Relaxed structures from a DFT study of these cases:
- Pt in place of one Al atom in the top plane of the Al-terminated Al3Ti(110) surface
- Pt in place of one Al atom 1.1 Å below the Al-terminated Al3Ti(110) surface
- Pt in place of one Al atom 4.0 Å below the Al-terminated Al3Ti(110) surface
- Pt in place of one Al atom 5.4 Å below the Al-terminated Al3Ti(110) surface

They can include metastable forms, forms that only their symmetry keeps from distorting, and reference structures, such as a clean host or a free molecule. Many lattices were held, and may come from another functional. Learned potentials proposed many of the starting structures, and made any amorphous part.

A slab (41 Al, 1 Pt and 12 Ti atoms), relaxed in rev-vdW-DF2 with the first 18 atoms held:
54
Lattice="9.1961 0 0 -4.0263 7.6053 0 0 0 24.3" pbc="T T F"
Al 4.598 0 5.5
Al 6.992 1.268 5.5
Al 0.191 2.535 5.5
Al 2.585 3.803 5.5
Al 4.979 5.07 5.5
Al -1.823 6.338 5.5
Ti 0 0 6.854
Al 2.394 1.268 6.854
Ti 4.789 2.535 6.854
Al -2.013 3.803 6.854
Ti 0.381 5.07 6.854
Al 2.776 6.338 6.854
Al 4.598 0 8.209
Al 6.992 1.268 8.209
Al 0.191 2.535 8.209
Al 2.585 3.803 8.209
Al 4.979 5.07 8.209
Al -1.823 6.338 8.209
Al 0 0 9.567
Ti 2.394 1.267 9.631
Al 4.789 2.534 9.567
Ti -2.013 3.804 9.637
Al 0.381 5.069 9.563
Ti 2.774 6.336 9.637
Al 4.598 0 10.932
Al 6.992 1.267 10.926
Al 0.19 2.534 10.932
Al 2.587 3.798 10.932
Al 4.979 5.07 10.938
Al -1.826 6.341 10.932
Ti 9.183 0.007 12.281
Al 2.394 1.268 12.317
Ti 4.801 2.527 12.281
Al -2.008 3.795 12.326
Ti 0.381 5.07 12.268
Al 2.769 6.344 12.326
Al 6.992 1.267 13.622
Al 0.22 2.539 13.628
Al 2.597 3.799 13.636
Al 4.979 5.069 13.632
Al -1.836 6.341 13.635
Al 0.542 7.601 13.628
Ti 2.393 1.267 15.033
Ti -2.003 3.807 15.026
Ti 2.764 6.333 15.026
Al 9.173 0.035 15.213
Al 4.809 2.499 15.213
Al 0.381 5.069 15.191
Pt 6.991 1.266 16.134
Al 4.676 0.045 16.326
Al 0.11 2.489 16.325
Al 2.566 3.778 16.291
Al 4.979 5.069 16.287
Al -1.807 6.362 16.291

A slab (41 Al, 1 Pt and 12 Ti atoms), relaxed in rev-vdW-DF2 with the first 18 atoms held:
54
Lattice="9.1961 0 0 -4.0263 7.6053 0 0 0 24.3" pbc="T T F"
Al 4.598 0 5.5
Al 6.992 1.268 5.5
Al 0.191 2.535 5.5
Al 2.585 3.803 5.5
Al 4.979 5.07 5.5
Al -1.823 6.338 5.5
Ti 0 0 6.854
Al 2.394 1.268 6.854
Ti 4.789 2.535 6.854
Al -2.013 3.803 6.854
Ti 0.381 5.07 6.854
Al 2.776 6.338 6.854
Al 4.598 0 8.209
Al 6.992 1.268 8.209
Al 0.191 2.535 8.209
Al 2.585 3.803 8.209
Al 4.979 5.07 8.209
Al -1.823 6.338 8.209
Al 0.003 0.002 9.566
Ti 2.394 1.268 9.644
Al 4.786 2.534 9.566
Ti 7.18 3.802 9.629
Al 0.381 5.07 9.557
Ti 2.778 6.34 9.629
Al 6.993 1.269 10.934
Al 0.187 2.541 10.936
Al 2.583 3.809 10.936
Al 4.979 5.071 10.934
Al -1.82 6.333 10.936
Al 0.575 7.601 10.936
Ti 0.013 0.008 12.27
Al 2.395 1.268 12.336
Ti 4.776 2.53 12.27
Al 7.168 3.796 12.313
Ti 0.381 5.072 12.271
Al 2.79 6.347 12.313
Al 6.992 1.27 13.638
Al 0.172 2.57 13.633
Al 2.568 3.838 13.633
Al 4.979 5.072 13.638
Al -1.806 6.306 13.633
Al 0.59 7.574 13.633
Ti 2.395 1.271 15.038
Ti 7.109 3.767 15.019
Ti 2.849 6.38 15.019
Pt 0.381 5.075 15.141
Al 0.034 0.022 15.182
Al 4.754 2.521 15.183
Al 6.992 1.273 16.293
Al 0.17 2.655 16.274
Al 2.502 3.89 16.274
Al 4.978 5.075 16.293
Al -1.739 6.259 16.275
Al 0.594 7.494 16.275

A slab (41 Al, 1 Pt and 12 Ti atoms), relaxed in rev-vdW-DF2 with the first 18 atoms held:
54
Lattice="9.1961 0 0 -4.0263 7.6053 0 0 0 24.3" pbc="T T F"
Al 4.598 0 5.5
Al 6.992 1.268 5.5
Al 0.191 2.535 5.5
Al 2.585 3.803 5.5
Al 4.979 5.07 5.5
Al -1.823 6.338 5.5
Ti 0 0 6.854
Al 2.394 1.268 6.854
Ti 4.789 2.535 6.854
Al -2.013 3.803 6.854
Ti 0.381 5.07 6.854
Al 2.776 6.338 6.854
Al 4.598 0 8.209
Al 6.992 1.268 8.209
Al 0.191 2.535 8.209
Al 2.585 3.803 8.209
Al 4.979 5.07 8.209
Al -1.823 6.338 8.209
Ti 2.39 1.268 9.637
Al 4.786 2.54 9.565
Ti -2.011 3.806 9.637
Al 0.389 5.063 9.57
Al 5.171 7.595 9.57
Ti 2.771 6.346 9.686
Al 4.491 0.005 10.86
Al 7.048 1.359 10.86
Al 0.218 2.55 10.944
Al 2.596 3.811 10.946
Al 4.966 5.066 10.946
Al -1.851 6.324 10.944
Ti 9.129 0.011 12.277
Al 2.375 1.26 12.346
Ti 4.81 2.494 12.284
Al -1.996 3.815 12.346
Ti 0.41 5.132 12.277
Pt 2.366 7.112 12.374
Al 2.598 3.843 13.631
Al 4.939 5.082 13.631
Al 0.233 2.578 13.651
Al -1.881 6.327 13.651
Al 7.072 1.376 13.824
Al 0.438 7.601 13.824
Ti 2.384 1.269 15.08
Ti -2.008 3.813 15.08
Ti 2.763 6.362 15.054
Al 4.795 2.524 15.237
Al 0.39 5.079 15.21
Al 5.158 7.603 15.21
Al 0.188 2.534 16.316
Al 2.588 3.802 16.287
Al 4.978 5.067 16.287
Al -1.821 6.339 16.316
Al 4.601 0.011 16.437
Al 6.981 1.272 16.438

A slab (41 Al, 1 Pt and 12 Ti atoms), relaxed in rev-vdW-DF2 with the first 18 atoms held:
54
Lattice="9.1961 0 0 -4.0263 7.6053 0 0 0 24.3" pbc="T T F"
Al 4.598 0 5.5
Al 6.992 1.268 5.5
Al 0.191 2.535 5.5
Al 2.585 3.803 5.5
Al 4.979 5.07 5.5
Al -1.823 6.338 5.5
Ti 0 0 6.854
Al 2.394 1.268 6.854
Ti 4.789 2.535 6.854
Al -2.013 3.803 6.854
Ti 0.381 5.07 6.854
Al 2.776 6.338 6.854
Al 4.598 0 8.209
Al 6.992 1.268 8.209
Al 0.191 2.535 8.209
Al 2.585 3.803 8.209
Al 4.979 5.07 8.209
Al -1.823 6.338 8.209
Al -0.021 0.086 9.583
Ti 2.406 1.279 9.619
Al 4.789 2.534 9.572
Ti 7.171 3.791 9.619
Al 0.402 4.983 9.583
Ti 2.775 6.338 9.637
Al 7.028 1.286 10.947
Pt 0.191 2.534 10.918
Al 2.549 3.784 10.947
Al 4.98 5.074 10.935
Al -1.823 6.338 10.926
Al 0.57 7.602 10.935
Al 2.341 1.323 12.3
Ti 4.788 2.535 12.271
Al -1.962 3.747 12.301
Ti 0.396 5.079 12.281
Al 2.775 6.338 12.332
Ti 5.153 7.597 12.281
Al 4.584 0.008 13.638
Al 0.189 2.535 13.577
Al 4.991 5.062 13.638
Al -1.824 6.339 13.619
Al 6.978 1.26 13.668
Al 2.597 3.811 13.668
Ti 2.392 1.27 15.03
Ti 7.181 3.8 15.03
Ti 2.774 6.338 15.059
Al 9.19 0.008 15.186
Al 4.786 2.536 15.185
Al 0.383 5.064 15.185
Al 4.592 0.003 16.293
Al 6.987 1.27 16.316
Al 0.188 2.536 16.256
Al 2.585 3.802 16.316
Al 4.981 5.068 16.293
Al -1.825 6.339 16.271
